Relaxed surfaces of Ni3Pt6IrB (Cmcm)

Miller indices refer to the conventional cell with roughly a = 2.7 Å, b = 9.0 Å, c = 24.1 Å. A slab's termination, or an adsorbate's site, needn't be the most stable one. Unless it was free, the lattice is the bulk crystal's, which may come from another functional.

A (001) slab (2 B, 2 Ir, 6 Ni and 12 Pt atoms, net moment 9.3 μB), relaxed in r2SCAN with the first 11 atoms held:
22
Lattice="2.7463 0 0 1.3731 4.6021 0 0 0 36.7364" pbc="T T F"
Ni 1.373 3.103 6.203
Pt 1.373 0.489 6.963
Pt 2.746 2.523 8.205
Ni 1.373 4.585 9.261
Pt 1.373 2.002 10.48
Pt 2.746 4.149 11.48
Ni 2.746 1.404 12.732
Pt 1.373 3.46 13.768
Ir 1.373 0.929 15.184
B 2.746 2.504 15.184
Pt 1.373 3.46 16.6
Ni 2.746 1.4 17.628
Pt 2.746 4.149 18.89
Pt 1.374 2.004 19.874
Ni 2.747 0.013 21.054
Pt 2.746 2.607 22.19
Pt 1.373 0.458 23.216
Ni 1.374 3.183 24.446
Pt 2.745 1.163 25.471
Ir 2.754 3.533 26.815
B 1.379 1.989 27.196
Pt 2.753 0.775 28.277

A (001) slab (2 B, 2 Ir, 6 Ni and 12 Pt atoms, net moment 9.3 μB), relaxed in r2SCAN with the first 11 atoms held:
22
Lattice="2.7463 0 0 1.3731 4.6021 0 0 0 36.7364" pbc="T T F"
Pt 2.75 0.786 5.962
B 1.377 1.995 7.05
Ir 2.75 3.542 7.42
Pt 2.747 1.172 8.771
Ni 1.373 3.198 9.778
Pt 1.373 0.453 11.03
Pt 2.746 2.6 12.03
Ni 0 0 13.189
Pt 1.373 2.002 14.348
Pt 2.746 4.149 15.348
Ni 2.746 1.404 16.6
Pt 1.373 3.461 17.639
Ir 1.372 0.951 19.033
B 2.746 2.528 19.078
Pt 1.374 3.507 20.475
Ni 2.746 1.433 21.444
Pt 2.746 4.222 22.776
Pt 1.373 2.071 23.653
Ni 2.746 0.1 24.964
Pt 2.746 2.635 25.942
Pt 1.373 0.62 27.228
Ni 1.373 3.216 27.955

A (001) slab with H2O added as an adsorbate (6 B, 2 H, 6 Ir, 18 Ni, 1 O and 36 Pt atoms, net moment 28.6 μB), relaxed in r2SCAN with the first 33 atoms held:
69
Lattice="4.1194 4.6021 0 -4.1194 4.6021 0 0 0 36.7364" pbc="T T F"
Pt 0.004 0.786 5.962
Pt -1.37 5.388 5.962
Pt 1.377 5.388 5.962
B -1.37 1.995 7.05
B 1.377 1.995 7.05
B 0.004 6.597 7.05
Ir -2.742 3.542 7.42
Ir 0.004 3.542 7.42
Ir 2.75 3.542 7.42
Pt 0 1.172 8.771
Pt -1.373 5.775 8.771
Pt 1.374 5.775 8.771
Ni -1.373 3.198 9.778
Ni 1.373 3.198 9.778
Ni 0 7.801 9.778
Pt -2.746 5.056 11.03
Pt 0 5.056 11.03
Pt 2.746 5.056 11.03
Pt 0 2.6 12.03
Pt -1.373 7.202 12.03
Pt 1.373 7.202 12.03
Ni 0 0 13.189
Ni -1.373 4.602 13.189
Ni 1.373 4.602 13.189
Pt -1.373 2.002 14.348
Pt 1.373 2.002 14.348
Pt 0 6.604 14.348
Pt -2.746 4.149 15.348
Pt 0 4.149 15.348
Pt 2.746 4.149 15.348
Ni 0 1.404 16.6
Ni -1.373 6.006 16.6
Ni 1.373 6.006 16.6
Pt -1.373 3.462 17.638
Pt 1.373 3.464 17.639
Pt 0 8.065 17.638
Ir -2.747 5.555 19.031
Ir 0.001 5.556 19.032
Ir 2.744 5.556 19.032
B 0 2.529 19.075
B -1.374 7.131 19.075
B 1.373 7.132 19.077
Pt -1.374 3.507 20.473
Pt 1.373 3.503 20.475
Pt 0 8.11 20.472
Ni -0.005 1.429 21.438
Ni -1.369 6.031 21.437
Ni 1.373 6.033 21.44
Pt -2.746 4.23 22.779
Pt -0.001 4.224 22.772
Pt 2.748 4.225 22.772
Pt -1.37 2.075 23.65
Pt -0.002 6.677 23.647
Pt 1.373 2.077 23.661
Ni 0.003 0.112 24.96
Ni -1.377 4.713 24.959
Ni 1.374 4.711 24.951
Pt 1.373 7.245 25.937
Pt 0.01 2.663 25.958
Pt -1.381 7.263 25.954
Pt -2.747 5.225 27.22
Pt -0.001 5.24 27.212
Pt 2.747 5.242 27.211
Ni -1.359 3.216 27.928
Ni -0.021 7.82 27.928
Ni 1.381 3.204 28.043
O 1.359 3.752 30.036
H 2.14 4.328 30.029
H 0.615 4.375 29.985

A (001) slab with NH3 added as an adsorbate (6 B, 3 H, 6 Ir, 1 N, 18 Ni and 36 Pt atoms, net moment 28.6 μB), relaxed in r2SCAN with the first 33 atoms held:
70
Lattice="4.1194 4.6021 0 -4.1194 4.6021 0 0 0 36.7364" pbc="T T F"
Pt 0.004 0.786 5.962
Pt -1.37 5.388 5.962
Pt 1.377 5.388 5.962
B -1.37 1.995 7.05
B 1.377 1.995 7.05
B 0.004 6.597 7.05
Ir -2.742 3.542 7.42
Ir 0.004 3.542 7.42
Ir 2.75 3.542 7.42
Pt 0 1.172 8.771
Pt -1.373 5.775 8.771
Pt 1.374 5.775 8.771
Ni -1.373 3.198 9.778
Ni 1.373 3.198 9.778
Ni 0 7.801 9.778
Pt -2.746 5.056 11.03
Pt 0 5.056 11.03
Pt 2.746 5.056 11.03
Pt 0 2.6 12.03
Pt -1.373 7.202 12.03
Pt 1.373 7.202 12.03
Ni 0 0 13.189
Ni -1.373 4.602 13.189
Ni 1.373 4.602 13.189
Pt -1.373 2.002 14.348
Pt 1.373 2.002 14.348
Pt 0 6.604 14.348
Pt -2.746 4.149 15.348
Pt 0 4.149 15.348
Pt 2.746 4.149 15.348
Ni 0 1.404 16.6
Ni -1.373 6.006 16.6
Ni 1.373 6.006 16.6
Pt -1.373 3.462 17.638
Pt 1.373 3.466 17.639
Pt 0 8.064 17.638
Ir -2.746 5.552 19.03
Ir 0.001 5.553 19.035
Ir 2.745 5.553 19.035
B 0 2.526 19.072
B -1.374 7.129 19.073
B 1.373 7.13 19.076
Pt -1.373 3.503 20.473
Pt 1.373 3.497 20.475
Pt 0.001 8.105 20.473
Ni -0.002 1.424 21.434
Ni -1.371 6.026 21.433
Ni 1.373 6.029 21.436
Pt -2.746 4.23 22.782
Pt -0.001 4.224 22.773
Pt 2.748 4.224 22.773
Pt -1.371 2.075 23.64
Pt -0.002 6.676 23.639
Pt 1.373 2.076 23.655
Ni 0.001 0.117 24.963
Ni -1.374 4.719 24.962
Ni 1.373 4.716 24.952
Pt 0.01 2.664 25.947
Pt 1.373 7.247 25.928
Pt -1.382 7.265 25.946
Pt -2.746 5.237 27.224
Pt 0.005 5.241 27.215
Pt 2.742 5.243 27.214
Ni -1.372 3.226 27.916
Ni -0.004 7.829 27.916
Ni 1.378 3.183 28.038
N 1.366 3.215 30.032
H 1.307 2.269 30.394
H 0.57 3.749 30.362
H 2.213 3.651 30.379

A (001) slab with NH3 added as an adsorbate (6 B, 3 H, 6 Ir, 1 N, 18 Ni and 36 Pt atoms, net moment 28.7 μB), relaxed in r2SCAN with the first 33 atoms held:
70
Lattice="4.1194 4.6021 0 -4.1194 4.6021 0 0 0 36.7364" pbc="T T F"
Ni -1.373 3.103 6.203
Ni 1.373 3.103 6.203
Ni 0 7.705 6.203
Pt -2.746 5.092 6.963
Pt 0 5.092 6.963
Pt 2.746 5.092 6.963
Pt 0 2.523 8.205
Pt -1.373 7.125 8.205
Pt 1.373 7.125 8.205
Ni -1.373 4.585 9.261
Ni 1.373 4.585 9.261
Ni 0 9.188 9.261
Pt -1.373 2.002 10.48
Pt 1.373 2.002 10.48
Pt 0 6.604 10.48
Pt -2.746 4.149 11.48
Pt 0 4.149 11.48
Pt 2.746 4.149 11.48
Ni 0 1.404 12.732
Ni -1.373 6.006 12.732
Ni 1.373 6.006 12.732
Pt -1.373 3.46 13.768
Pt 1.373 3.46 13.768
Pt 0 8.062 13.768
B 0 2.504 15.184
Ir -2.746 5.531 15.184
Ir 0 5.531 15.184
Ir 2.746 5.531 15.184
B -1.373 7.106 15.184
B 1.373 7.106 15.184
Pt -1.373 3.46 16.6
Pt 1.373 3.46 16.6
Pt 0 8.062 16.6
Ni 0 1.4 17.627
Ni -1.372 6.001 17.627
Ni 1.373 6.001 17.627
Pt -2.747 4.15 18.889
Pt 2.749 4.15 18.89
Pt 0.001 4.15 18.89
Pt -1.371 2.003 19.874
Pt 1.373 2.003 19.875
Pt 0.001 6.604 19.872
Ni -1.376 4.612 21.049
Ni 1.378 4.612 21.049
Ni 0.001 0.015 21.065
Pt 0.001 2.599 22.189
Pt -1.371 7.208 22.187
Pt 1.374 7.208 22.187
Pt -2.743 5.053 23.221
Pt 0.001 5.061 23.206
Pt 2.747 5.053 23.22
Ni -1.353 3.178 24.437
Ni 1.356 3.177 24.436
Ni 0.001 7.784 24.455
Pt -1.375 5.786 25.44
Pt 1.377 5.787 25.438
Pt 0.001 1.105 25.542
Ir 0.003 3.593 26.722
Ir -2.75 3.568 26.865
Ir 2.755 3.575 26.865
B -1.351 1.994 27.07
B 1.361 1.992 27.064
B -0.003 7.006 27.876
Pt -1.36 5.465 28.234
Pt 1.359 5.469 28.232
Pt 0.001 0.833 28.358
H 0.555 3.027 29.732
N 0.026 2.209 30.039
H -0.925 2.513 30.224
H 0.439 1.838 30.886
